Relaxed structures from a DFT study of S on Mo's site in free-standing monolayer MoS2 (2H) under 4% biaxial tension

They can include metastable forms and reference structures, such as a clean host or a free molecule. Learned potentials proposed many of the starting structures, and made any amorphous part.

A slab (Mo35S73, charge +1, net moment 3 μB), relaxed in HSE06:
108
Lattice="19.6581 0 0 -9.829 17.0244 0 0 0 19" pbc="T T F"
S 3.349 1.932 7.978
S 6.594 1.911 7.986
S 9.841 1.901 7.987
S 13.093 1.897 7.992
S 16.371 1.884 8.008
S 0.012 2.058 7.97
S 8.215 4.742 7.988
S 11.477 4.738 7.989
S 14.743 4.74 7.99
S -1.638 4.797 7.983
S 1.677 4.785 7.984
S 4.952 4.753 7.986
S -3.276 7.583 7.986
S 0.006 7.587 7.986
S 3.285 7.577 7.985
S 6.566 7.57 7.987
S 9.842 7.57 7.989
S 13.113 7.57 7.989
S -4.9 10.395 7.987
S -1.637 10.404 7.987
S 1.627 10.399 7.985
S 4.89 10.375 7.983
S 8.19 10.389 7.992
S 11.477 10.397 7.99
S -6.494 13.207 7.981
S -3.255 13.236 7.987
S -0.009 13.233 7.985
S 3.236 13.217 7.987
S 6.467 13.164 7.969
S 9.814 13.234 8.008
S -8.042 16.008 7.974
S 4.806 16.043 7.969
S -4.844 16.083 7.983
S -1.622 16.079 7.985
S 1.602 16.071 7.983
S 8.07 16.007 8.144
Mo 3.387 0.006 9.499
Mo 6.594 0.012 9.5
Mo 9.824 0.005 9.5
S 0.784 0.438 9.502
Mo 11.469 2.846 9.5
Mo 14.735 2.848 9.501
Mo -1.649 2.941 9.5
Mo 1.697 2.925 9.499
Mo 4.97 2.868 9.499
Mo 8.217 2.852 9.5
Mo -3.281 5.706 9.501
Mo 0.02 5.711 9.5
Mo 3.307 5.702 9.5
Mo 6.579 5.688 9.5
Mo 9.845 5.684 9.501
Mo 13.112 5.683 9.501
Mo -4.907 8.516 9.501
Mo -1.636 8.521 9.501
Mo 1.641 8.519 9.501
Mo 4.916 8.504 9.5
Mo 8.199 8.507 9.501
Mo 11.477 8.513 9.501
Mo -6.528 11.33 9.502
Mo -3.267 11.346 9.501
Mo -0.005 11.346 9.501
Mo 3.256 11.329 9.501
Mo 6.515 11.303 9.5
Mo 9.833 11.335 9.501
Mo 8.063 14.048 9.499
Mo -8.106 14.12 9.501
Mo -4.873 14.186 9.501
Mo -1.63 14.186 9.501
Mo 1.611 14.179 9.501
Mo 4.859 14.154 9.5
Mo 3.218 17.014 9.5
Mo 6.369 16.985 9.499
S 8.071 16.007 10.853
S 3.349 1.933 11.018
S 6.593 1.911 11.013
S 9.84 1.901 11.013
S 13.093 1.897 11.009
S 16.371 1.884 10.992
S 0.014 2.052 11.027
S 8.215 4.742 11.013
S 11.477 4.737 11.012
S 14.743 4.74 11.012
S -1.637 4.796 11.019
S 1.677 4.783 11.015
S 4.952 4.752 11.013
S -3.276 7.583 11.016
S 0.007 7.586 11.015
S 3.285 7.577 11.015
S 6.566 7.57 11.013
S 9.841 7.57 11.012
S 13.112 7.57 11.013
S -4.9 10.395 11.016
S -1.637 10.404 11.015
S 1.627 10.399 11.016
S 4.89 10.375 11.017
S 8.189 10.389 11.009
S 11.476 10.397 11.012
S -6.493 13.208 11.021
S -3.255 13.236 11.015
S -0.009 13.234 11.016
S 3.236 13.218 11.013
S 6.467 13.165 11.031
S 9.813 13.234 10.992
S -8.047 16.014 11.025
S 4.807 16.043 11.031
S -4.844 16.084 11.016
S -1.623 16.08 11.016
S 1.602 16.071 11.018

A slab (Mo35S73), relaxed in HSE06:
108
Lattice="19.6581 0 0 -9.829 17.0244 0 0 0 19" pbc="T T F"
S 3.332 1.924 7.99
S 6.589 1.908 7.99
S 9.848 1.899 7.99
S 13.113 1.891 7.993
S 16.406 1.855 8.016
S -0.016 2.058 7.999
S 8.215 4.743 7.99
S 11.482 4.735 7.99
S 14.752 4.73 7.993
S -1.643 4.81 7.991
S 1.668 4.797 7.98
S 4.947 4.751 7.99
S -3.278 7.588 7.984
S 0.005 7.595 7.984
S 3.284 7.581 7.987
S 6.569 7.578 7.99
S 9.842 7.575 7.989
S 13.111 7.569 7.991
S -4.896 10.391 7.984
S -1.638 10.404 7.986
S 1.624 10.4 7.984
S 4.889 10.382 7.984
S 8.194 10.41 7.993
S 11.473 10.41 7.993
S -6.486 13.197 7.991
S -3.249 13.231 7.984
S -0.01 13.231 7.984
S 3.225 13.212 7.981
S 6.463 13.174 7.987
S 9.808 13.278 8.015
S -8.058 15.982 8.001
S 4.812 16.034 7.987
S 7.969 15.95 7.982
S -4.841 16.07 7.98
S -1.622 16.078 7.987
S 1.607 16.067 7.984
Mo 6.589 0.006 9.5
Mo 9.827 0.001 9.5
S 0.801 0.459 9.5
Mo 11.481 2.844 9.5
Mo 14.759 2.831 9.5
Mo -1.634 2.933 9.5
Mo 1.67 2.944 9.5
Mo 4.963 2.865 9.5
Mo 8.218 2.85 9.5
Mo -3.284 5.717 9.5
Mo 0.018 5.726 9.5
Mo 3.3 5.703 9.5
Mo 6.578 5.691 9.5
Mo 9.848 5.685 9.5
Mo 13.115 5.677 9.5
Mo -4.906 8.517 9.5
Mo -1.637 8.524 9.5
Mo 1.639 8.523 9.5
Mo 4.915 8.509 9.5
Mo 8.204 8.52 9.5
Mo 11.475 8.518 9.5
Mo -6.52 11.322 9.5
Mo -3.266 11.344 9.5
Mo -0.008 11.345 9.5
Mo 3.249 11.332 9.5
Mo 6.514 11.308 9.5
Mo 9.831 11.365 9.5
Mo -8.108 14.141 9.5
Mo 4.835 14.141 9.5
Mo -4.862 14.177 9.5
Mo -1.628 14.182 9.5
Mo 1.609 14.172 9.5
Mo 8.065 14.15 9.5
Mo 6.459 16.931 9.5
Mo -6.444 16.999 9.5
Mo 3.222 17.011 9.5
S 3.332 1.924 11.009
S 6.588 1.909 11.01
S 9.848 1.899 11.01
S 13.113 1.891 11.007
S 16.406 1.855 10.985
S -0.016 2.056 11
S 8.215 4.743 11.01
S 11.481 4.735 11.011
S 14.752 4.73 11.007
S -1.643 4.809 11.009
S 1.668 4.796 11.02
S 4.947 4.751 11.01
S -3.278 7.588 11.016
S 0.005 7.595 11.016
S 3.284 7.581 11.014
S 6.569 7.578 11.01
S 9.842 7.575 11.011
S 13.111 7.569 11.009
S -4.896 10.391 11.016
S -1.638 10.404 11.015
S 1.624 10.4 11.016
S 4.889 10.382 11.016
S 8.194 10.41 11.007
S 11.473 10.41 11.007
S -6.487 13.197 11.009
S -3.25 13.231 11.016
S -0.01 13.231 11.016
S 3.225 13.212 11.02
S 6.463 13.174 11.013
S 9.809 13.278 10.985
S 7.97 15.95 11.018
S -8.059 15.984 10.998
S 4.812 16.034 11.014
S -4.842 16.07 11.02
S -1.622 16.078 11.014
S 1.607 16.067 11.016

A slab (Mo35S73, charge -1, net moment 1 μB), relaxed in r2SCAN+rVV10:
108
Lattice="19.7951 0 0 -9.8976 17.1431 0 0 0 19" pbc="T T F"
S 3.34 1.928 7.984
S 6.626 1.917 7.983
S 9.912 1.909 7.984
S 13.203 1.901 7.988
S 16.515 1.865 8.006
S -0.012 2.065 7.965
S -1.653 4.837 7.979
S 1.671 4.823 7.979
S 4.974 4.779 7.983
S 8.268 4.773 7.984
S 11.561 4.766 7.985
S 14.858 4.761 7.988
S -3.3 7.64 7.978
S 0.003 7.648 7.977
S 3.303 7.631 7.981
S 6.61 7.628 7.984
S 9.909 7.628 7.984
S 13.203 7.622 7.985
S -4.931 10.464 7.978
S -1.649 10.476 7.979
S 1.634 10.472 7.978
S 4.922 10.455 7.978
S 8.248 10.483 7.988
S 11.553 10.486 7.988
S -6.535 13.292 7.978
S -3.272 13.32 7.977
S -0.011 13.322 7.978
S 3.251 13.305 7.976
S 6.518 13.273 7.983
S 9.874 13.367 8.006
S -8.116 16.097 7.965
S 4.857 16.15 7.983
S 8.042 16.07 7.967
S -4.886 16.178 7.979
S -1.638 16.187 7.981
S 1.618 16.177 7.979
Mo 6.631 0.004 9.501
Mo 9.893 -0.001 9.501
S 0.788 0.451 9.5
Mo 14.86 2.848 9.501
Mo 4.986 2.878 9.501
Mo 8.269 2.867 9.501
Mo 11.558 2.86 9.501
Mo -1.663 2.955 9.501
Mo 1.666 2.952 9.501
Mo 3.32 5.74 9.501
Mo 6.618 5.727 9.501
Mo 9.914 5.723 9.501
Mo 13.208 5.716 9.501
Mo -3.301 5.754 9.502
Mo 0.011 5.767 9.501
Mo -4.939 8.576 9.501
Mo -1.649 8.584 9.502
Mo 1.647 8.582 9.502
Mo 4.946 8.567 9.502
Mo 8.257 8.578 9.501
Mo 11.555 8.579 9.501
Mo -6.564 11.406 9.501
Mo -3.288 11.422 9.501
Mo -0.008 11.423 9.502
Mo 3.27 11.41 9.502
Mo 6.557 11.39 9.501
Mo 9.897 11.443 9.501
Mo -8.17 14.222 9.501
Mo 4.875 14.242 9.502
Mo -4.898 14.269 9.501
Mo -1.641 14.278 9.501
Mo 1.62 14.269 9.502
Mo 8.136 14.253 9.501
Mo -6.509 17.109 9.5
Mo 3.246 17.125 9.501
Mo 6.515 17.06 9.501
S 3.34 1.928 11.017
S 6.625 1.917 11.019
S 9.912 1.909 11.019
S 13.203 1.901 11.015
S 16.515 1.866 10.996
S -0.012 2.062 11.035
S -1.652 4.837 11.024
S 1.671 4.822 11.023
S 4.974 4.778 11.019
S 8.268 4.773 11.019
S 11.561 4.766 11.018
S 14.858 4.761 11.015
S -3.3 7.64 11.025
S 0.003 7.648 11.026
S 3.303 7.631 11.022
S 6.61 7.628 11.019
S 9.909 7.628 11.018
S 13.203 7.622 11.017
S -4.931 10.465 11.025
S -1.649 10.476 11.024
S 1.634 10.472 11.025
S 4.922 10.455 11.025
S 8.248 10.483 11.015
S 11.553 10.486 11.014
S -6.535 13.292 11.024
S -3.273 13.32 11.025
S -0.011 13.322 11.025
S 3.251 13.305 11.027
S 6.518 13.274 11.02
S 9.874 13.367 10.997
S -8.117 16.098 11.035
S 4.857 16.15 11.02
S 8.042 16.071 11.035
S -4.886 16.178 11.023
S -1.638 16.187 11.022
S 1.618 16.177 11.025

A slab (Mo35S73, charge -1, net moment 1 μB), relaxed in HSE06:
108
Lattice="19.6581 0 0 -9.829 17.0244 0 0 0 19" pbc="T T F"
S 16.404 1.848 8.018
S 3.33 1.923 7.989
S 6.588 1.908 7.991
S 9.847 1.898 7.993
S 13.113 1.888 7.996
S 0.009 2.048 7.976
S 8.216 4.743 7.993
S 11.485 4.735 7.993
S 14.759 4.728 7.997
S -1.635 4.806 7.985
S 1.667 4.794 7.987
S 4.947 4.751 7.991
S -3.275 7.587 7.987
S 0.005 7.596 7.986
S 3.282 7.58 7.989
S 6.568 7.578 7.993
S 9.844 7.578 7.993
S 13.115 7.571 7.994
S -4.895 10.395 7.987
S -1.638 10.404 7.988
S 1.621 10.399 7.986
S 4.885 10.381 7.987
S 8.191 10.411 7.996
S 11.475 10.416 7.997
S -6.485 13.205 7.985
S -3.249 13.231 7.986
S -0.013 13.229 7.986
S 3.222 13.21 7.983
S 6.46 13.174 7.988
S 9.802 13.279 8.018
S 7.969 15.949 7.981
S -8.055 16.008 7.978
S 4.81 16.031 7.988
S -4.846 16.071 7.987
S -1.624 16.077 7.989
S 1.604 16.064 7.987
Mo 6.59 0.008 9.502
Mo 9.824 0 9.502
S 0.783 0.447 9.503
Mo 11.481 2.842 9.502
Mo 14.758 2.828 9.502
Mo -1.642 2.94 9.501
Mo 1.673 2.935 9.5
Mo 4.96 2.864 9.501
Mo 8.217 2.85 9.502
Mo -3.274 5.715 9.502
Mo 0.019 5.728 9.502
Mo 3.302 5.704 9.502
Mo 6.578 5.691 9.502
Mo 9.85 5.686 9.502
Mo 13.12 5.678 9.502
Mo -4.902 8.519 9.502
Mo -1.636 8.525 9.502
Mo 1.637 8.524 9.502
Mo 4.912 8.508 9.502
Mo 8.202 8.52 9.502
Mo 11.478 8.522 9.502
Mo -6.517 11.331 9.502
Mo -3.265 11.345 9.502
Mo -0.009 11.344 9.502
Mo 3.244 11.329 9.502
Mo 6.508 11.308 9.502
Mo 9.828 11.365 9.502
Mo -8.105 14.129 9.501
Mo 4.83 14.138 9.502
Mo 8.06 14.143 9.502
Mo -4.861 14.177 9.502
Mo -1.629 14.181 9.502
Mo 1.605 14.169 9.502
Mo 6.451 16.931 9.502
Mo -6.453 17.006 9.501
Mo 3.218 17.006 9.502
S 16.405 1.848 10.985
S 3.33 1.923 11.011
S 6.587 1.908 11.011
S 9.847 1.898 11.011
S 13.114 1.888 11.007
S 0.01 2.043 11.024
S 8.216 4.743 11.011
S 11.485 4.735 11.011
S 14.759 4.728 11.007
S -1.635 4.805 11.019
S 1.667 4.792 11.015
S 4.947 4.75 11.011
S -3.274 7.587 11.018
S 0.005 7.596 11.018
S 3.282 7.58 11.015
S 6.568 7.578 11.011
S 9.844 7.578 11.011
S 13.115 7.571 11.01
S -4.896 10.395 11.018
S -1.638 10.404 11.017
S 1.621 10.399 11.018
S 4.885 10.381 11.017
S 8.192 10.411 11.007
S 11.474 10.417 11.007
S -6.486 13.205 11.019
S -3.249 13.231 11.018
S -0.013 13.229 11.018
S 3.222 13.21 11.021
S 6.46 13.174 11.016
S 9.802 13.279 10.986
S 7.969 15.949 11.023
S -8.059 16.01 11.022
S 4.81 16.031 11.016
S -4.847 16.072 11.016
S -1.624 16.077 11.015
S 1.604 16.065 11.017

A slab (Mo35S73, charge -2, net moment 2 μB), relaxed in r2SCAN+rVV10:
108
Lattice="19.7951 0 0 -9.8976 17.1431 0 0 0 19" pbc="T T F"
S 3.338 1.926 7.989
S 6.624 1.917 7.985
S 9.912 1.908 7.986
S 13.204 1.899 7.989
S 16.517 1.867 8.011
S -0.022 2.075 7.967
S -1.651 4.846 7.982
S 1.669 4.831 7.98
S 4.973 4.777 7.985
S 8.268 4.773 7.986
S 11.561 4.767 7.986
S 14.859 4.761 7.991
S -3.299 7.643 7.98
S 3.304 7.634 7.983
S 6.609 7.629 7.986
S 9.909 7.628 7.986
S 13.204 7.623 7.987
S 0.003 7.655 7.978
S -4.928 10.463 7.98
S -1.645 10.478 7.98
S 1.636 10.475 7.979
S 4.921 10.456 7.979
S 8.247 10.484 7.989
S 11.553 10.487 7.991
S -6.526 13.289 7.981
S -3.266 13.318 7.978
S -0.008 13.322 7.979
S 3.251 13.305 7.976
S 6.515 13.274 7.985
S 9.876 13.37 8.011
S -8.112 16.085 7.967
S 4.857 16.148 7.985
S 8.055 16.078 7.976
S -4.879 16.172 7.98
S -1.634 16.187 7.983
S 1.619 16.176 7.979
Mo 6.634 0.003 9.501
S 0.821 0.471 9.5
Mo 14.859 2.846 9.501
Mo 4.984 2.877 9.501
Mo 8.269 2.866 9.501
Mo 11.558 2.861 9.501
Mo -1.661 2.965 9.501
Mo 1.657 2.962 9.5
Mo 3.32 5.743 9.501
Mo 6.617 5.727 9.501
Mo 9.914 5.723 9.501
Mo 13.208 5.717 9.501
Mo -3.3 5.758 9.501
Mo 0.009 5.778 9.501
Mo -4.939 8.576 9.501
Mo -1.648 8.589 9.501
Mo 1.648 8.586 9.501
Mo 4.946 8.57 9.501
Mo 8.257 8.578 9.501
Mo 11.555 8.579 9.501
Mo -6.56 11.405 9.501
Mo -3.283 11.421 9.501
Mo -0.005 11.425 9.501
Mo 3.272 11.411 9.501
Mo 6.554 11.391 9.501
Mo 9.895 11.444 9.501
Mo -8.16 14.22 9.501
Mo 4.872 14.241 9.501
Mo -4.889 14.262 9.501
Mo -1.637 14.277 9.501
Mo 1.621 14.27 9.501
Mo 8.131 14.253 9.501
Mo -6.503 17.096 9.5
Mo -0.002 17.14 9.501
Mo 3.245 17.123 9.501
Mo 6.513 17.058 9.501
S 3.337 1.926 11.012
S 6.624 1.917 11.016
S 9.912 1.908 11.016
S 13.204 1.899 11.013
S 16.517 1.868 10.991
S -0.021 2.072 11.033
S -1.651 4.846 11.021
S 1.669 4.831 11.022
S 4.973 4.777 11.016
S 8.268 4.773 11.016
S 11.561 4.767 11.016
S 14.859 4.761 11.012
S -3.299 7.643 11.023
S 3.304 7.634 11.02
S 6.609 7.629 11.016
S 9.909 7.628 11.016
S 13.204 7.622 11.016
S 0.003 7.655 11.025
S -4.928 10.463 11.023
S -1.645 10.478 11.023
S 1.636 10.475 11.023
S 4.921 10.456 11.023
S 8.247 10.484 11.013
S 11.553 10.487 11.012
S -6.526 13.289 11.021
S -3.266 13.318 11.025
S -0.008 13.322 11.023
S 3.251 13.305 11.026
S 6.515 13.274 11.018
S 9.876 13.369 10.991
S -8.114 16.087 11.033
S 4.857 16.148 11.018
S 8.055 16.078 11.026
S -4.88 16.172 11.022
S -1.634 16.187 11.02
S 1.619 16.176 11.023

A slab (Mo35S73, charge -2), relaxed in r2SCAN+rVV10:
108
Lattice="19.7951 0 0 -9.8976 17.1431 0 0 0 19" pbc="T T F"
S 3.328 1.929 7.987
S 6.618 1.918 7.986
S 9.911 1.907 7.989
S 13.209 1.898 7.996
S 16.526 1.859 8.016
S -0.012 2.074 7.971
S -1.65 4.842 7.985
S 1.67 4.834 7.985
S 4.973 4.779 7.984
S 8.267 4.769 7.988
S 11.564 4.761 7.991
S 14.866 4.758 7.997
S -3.299 7.642 7.984
S 3.302 7.637 7.987
S 6.609 7.626 7.988
S 9.91 7.623 7.99
S 13.205 7.618 7.992
S 0.001 7.656 7.981
S -4.932 10.466 7.983
S -1.652 10.48 7.985
S 1.632 10.475 7.984
S 4.921 10.459 7.984
S 8.243 10.477 7.995
S 11.556 10.479 7.995
S -6.547 13.293 7.982
S -3.28 13.322 7.983
S -0.015 13.324 7.983
S 3.25 13.306 7.984
S 6.527 13.276 7.991
S 9.869 13.344 8.002
S -8.122 16.08 7.954
S 4.866 16.148 7.994
S 8.048 16.069 7.967
S -4.897 16.179 7.981
S -1.645 16.188 7.987
S 1.619 16.176 7.986
Mo 6.621 0.008 9.503
Mo 9.89 -0.001 9.505
S 0.801 0.432 9.501
Mo 14.87 2.842 9.507
Mo 4.976 2.88 9.501
Mo 8.266 2.864 9.503
Mo 11.557 2.856 9.506
Mo -1.657 2.964 9.505
Mo 1.656 2.961 9.501
Mo 3.325 5.744 9.503
Mo 6.617 5.724 9.503
Mo 9.914 5.718 9.505
Mo 13.211 5.711 9.506
Mo -3.293 5.758 9.506
Mo 0.008 5.777 9.505
Mo -4.939 8.578 9.506
Mo -1.649 8.588 9.506
Mo 1.644 8.587 9.505
Mo 4.948 8.57 9.505
Mo 8.255 8.572 9.505
Mo 11.555 8.573 9.505
Mo -6.562 11.409 9.505
Mo -3.292 11.423 9.505
Mo -0.01 11.427 9.506
Mo 3.268 11.412 9.506
Mo 6.553 11.395 9.505
Mo 9.896 11.437 9.505
Mo 4.878 14.24 9.507
Mo 8.162 14.224 9.506
Mo 11.597 14.194 9.503
Mo -4.911 14.27 9.503
Mo -1.647 14.279 9.505
Mo 1.616 14.269 9.506
Mo -6.524 17.103 9.5
Mo 3.248 17.122 9.507
Mo 6.53 17.052 9.507
S 3.328 1.929 11.014
S 6.616 1.918 11.019
S 9.909 1.908 11.02
S 13.208 1.899 11.017
S 16.527 1.86 10.997
S -0.01 2.068 11.031
S -1.648 4.841 11.026
S 1.671 4.832 11.021
S 4.973 4.777 11.021
S 8.266 4.769 11.019
S 11.563 4.761 11.02
S 14.866 4.759 11.016
S -3.299 7.643 11.028
S 3.303 7.635 11.022
S 6.609 7.624 11.02
S 9.909 7.623 11.02
S 13.204 7.618 11.019
S 0.002 7.655 11.03
S -4.932 10.467 11.028
S -1.652 10.48 11.027
S 1.632 10.475 11.028
S 4.921 10.458 11.027
S 8.243 10.477 11.015
S 11.556 10.479 11.015
S -6.548 13.296 11.025
S -3.282 13.323 11.026
S -0.016 13.325 11.028
S 3.25 13.305 11.029
S 6.527 13.275 11.022
S 9.871 13.344 11.008
S -8.127 16.084 11.045
S 4.866 16.148 11.02
S 8.049 16.068 11.046
S -4.899 16.181 11.023
S -1.647 16.189 11.022
S 1.618 16.176 11.026

A slab (Mo35S73, charge -2), relaxed in HSE06:
108
Lattice="19.6581 0 0 -9.829 17.0244 0 0 0 19" pbc="T T F"
S 16.404 1.85 8.014
S 3.31 1.915 7.992
S 6.576 1.906 7.991
S 9.844 1.896 7.992
S 13.116 1.886 7.998
S 0.003 2.052 7.975
S 4.94 4.745 7.991
S 8.212 4.739 7.993
S 11.486 4.732 7.992
S 14.766 4.731 7.998
S -1.635 4.802 7.985
S 1.663 4.797 7.99
S -3.27 7.59 7.985
S 0.004 7.598 7.985
S 3.281 7.582 7.99
S 6.564 7.574 7.993
S 9.843 7.575 7.992
S 13.118 7.57 7.994
S -4.892 10.397 7.984
S -1.636 10.408 7.987
S 1.623 10.402 7.985
S 4.887 10.386 7.985
S 8.189 10.408 7.998
S 11.482 10.413 7.998
S -6.496 13.206 7.982
S -3.254 13.232 7.986
S -0.012 13.232 7.985
S 3.229 13.214 7.985
S 6.481 13.186 7.992
S 9.801 13.261 8.01
S -8.067 15.989 7.972
S 4.834 16.04 7.992
S 7.987 15.955 7.964
S -4.856 16.07 7.987
S -1.628 16.077 7.99
S 1.609 16.064 7.986
Mo 6.582 0.008 9.5
Mo 9.825 0 9.5
S 0.789 0.431 9.5
Mo 8.211 2.846 9.5
Mo 11.478 2.84 9.5
Mo 14.766 2.829 9.5
Mo -1.657 2.938 9.5
Mo 1.654 2.937 9.5
Mo 4.947 2.859 9.5
Mo -3.265 5.721 9.5
Mo 0.014 5.731 9.501
Mo 3.303 5.704 9.501
Mo 6.572 5.686 9.501
Mo 9.848 5.682 9.5
Mo 13.122 5.676 9.5
Mo -4.898 8.522 9.5
Mo -1.634 8.529 9.5
Mo 1.635 8.526 9.501
Mo 4.914 8.511 9.501
Mo 8.2 8.514 9.5
Mo 11.478 8.519 9.5
Mo -6.508 11.335 9.5
Mo -3.264 11.347 9.5
Mo -0.008 11.348 9.5
Mo 3.246 11.331 9.5
Mo 6.506 11.315 9.5
Mo 9.831 11.361 9.5
Mo -8.129 14.099 9.5
Mo 4.844 14.145 9.5
Mo 8.1 14.128 9.5
Mo -4.871 14.175 9.5
Mo -1.632 14.18 9.5
Mo 1.606 14.171 9.5
Mo -6.47 16.991 9.499
Mo 3.227 17.001 9.5
Mo 6.469 16.957 9.5
S 16.403 1.85 10.987
S 3.311 1.915 11.008
S 6.576 1.906 11.01
S 9.844 1.896 11.008
S 13.116 1.886 11.001
S 0.004 2.045 11.021
S 4.941 4.744 11.011
S 8.212 4.739 11.008
S 11.486 4.732 11.007
S 14.765 4.731 11.001
S -1.635 4.802 11.017
S 1.663 4.795 11.012
S -3.271 7.591 11.016
S 0.004 7.599 11.016
S 3.281 7.582 11.012
S 6.565 7.574 11.008
S 9.843 7.575 11.007
S 13.117 7.57 11.005
S -4.892 10.397 11.016
S -1.637 10.408 11.014
S 1.623 10.402 11.015
S 4.887 10.387 11.015
S 8.188 10.408 11.001
S 11.482 10.413 11.001
S -6.496 13.206 11.018
S -3.254 13.233 11.014
S -0.012 13.232 11.015
S 3.229 13.214 11.015
S 6.481 13.186 11.008
S 9.8 13.26 10.992
S -8.072 15.995 11.025
S 4.834 16.04 11.007
S 7.987 15.955 11.036
S -4.856 16.07 11.013
S -1.628 16.077 11.01
S 1.609 16.064 11.013

A slab (Mo35S73, charge +2), relaxed in HSE06:
108
Lattice="19.6581 0 0 -9.829 17.0244 0 0 0 19" pbc="T T F"
S 3.362 1.949 7.974
S 6.604 1.924 7.978
S 9.851 1.911 7.975
S 13.119 1.906 7.983
S -0.009 2.058 8.005
S 11.49 4.744 7.987
S 14.756 4.717 8.008
S -1.63 4.8 8.007
S 1.686 4.783 7.996
S 4.962 4.766 7.992
S 8.225 4.754 7.984
S -3.275 7.569 7.997
S 0.01 7.579 8
S 3.29 7.578 7.997
S 6.571 7.58 7.996
S 9.844 7.576 7.987
S 13.117 7.566 7.985
S -4.901 10.388 7.976
S -1.639 10.394 7.984
S 1.625 10.388 7.991
S 4.89 10.369 7.999
S 8.182 10.396 7.986
S 11.465 10.403 7.973
S 6.414 13.119 7.974
S -6.474 13.208 7.952
S -3.253 13.236 7.97
S -0.015 13.226 7.975
S 3.218 13.201 7.977
S 9.837 13.267 7.967
S 7.978 15.879 7.996
S -8.041 16.019 7.97
S 4.839 16.037 7.986
S -4.844 16.103 7.966
S -1.623 16.084 7.966
S 1.602 16.07 7.968
S 16.427 1.852 8.07
Mo 8.021 14.117 9.407
Mo 3.39 0.027 9.49
Mo 6.597 0.019 9.486
Mo 9.823 0.008 9.482
Mo 13.044 0.001 9.481
S 0.763 0.444 9.501
Mo 11.483 2.847 9.494
Mo 14.749 2.825 9.524
Mo 1.718 2.921 9.509
Mo 4.982 2.877 9.499
Mo 8.229 2.862 9.492
Mo -1.618 2.958 9.535
Mo -3.275 5.695 9.521
Mo 0.029 5.705 9.521
Mo 3.315 5.704 9.512
Mo 6.593 5.696 9.505
Mo 9.854 5.689 9.499
Mo 13.119 5.684 9.506
Mo -4.911 8.514 9.5
Mo -1.638 8.518 9.509
Mo 1.643 8.514 9.513
Mo 4.918 8.503 9.516
Mo 8.207 8.522 9.505
Mo 11.481 8.52 9.494
Mo -6.534 11.34 9.479
Mo -3.271 11.346 9.491
Mo -0.013 11.342 9.5
Mo 3.247 11.327 9.508
Mo 6.522 11.296 9.518
Mo 9.821 11.361 9.476
Mo -8.075 14.146 9.465
Mo 4.823 14.134 9.499
Mo -4.873 14.197 9.479
Mo -1.634 14.19 9.486
Mo 1.604 14.172 9.49
Mo 6.407 16.913 9.592
S 9.818 13.302 10.929
S 3.37 1.937 11.025
S 6.609 1.915 11.006
S 9.849 1.901 11.002
S 13.093 1.888 11.013
S 16.408 1.886 11.032
S 0.023 2.049 11.029
S 8.229 4.746 11.014
S 11.483 4.737 11.012
S 14.741 4.728 11.027
S -1.627 4.813 11.048
S 1.695 4.777 11.033
S 4.968 4.757 11.019
S -3.283 7.586 11.025
S 0.008 7.588 11.029
S 3.289 7.576 11.032
S 6.581 7.576 11.023
S 9.853 7.578 11.012
S 13.11 7.576 11.015
S -4.911 10.403 11.004
S -1.647 10.408 11.016
S 1.618 10.398 11.024
S 4.889 10.377 11.03
S 8.21 10.409 11.015
S 11.463 10.42 10.991
S -6.486 13.212 10.993
S -3.26 13.243 10.999
S -0.019 13.237 11.008
S 3.212 13.211 11.021
S 6.479 13.197 11.013
S -8.049 15.988 10.995
S 4.739 16.02 11.024
S 7.911 15.995 11.002
S -4.842 16.093 11.003
S -1.621 16.085 11.001
S 1.596 16.074 10.999
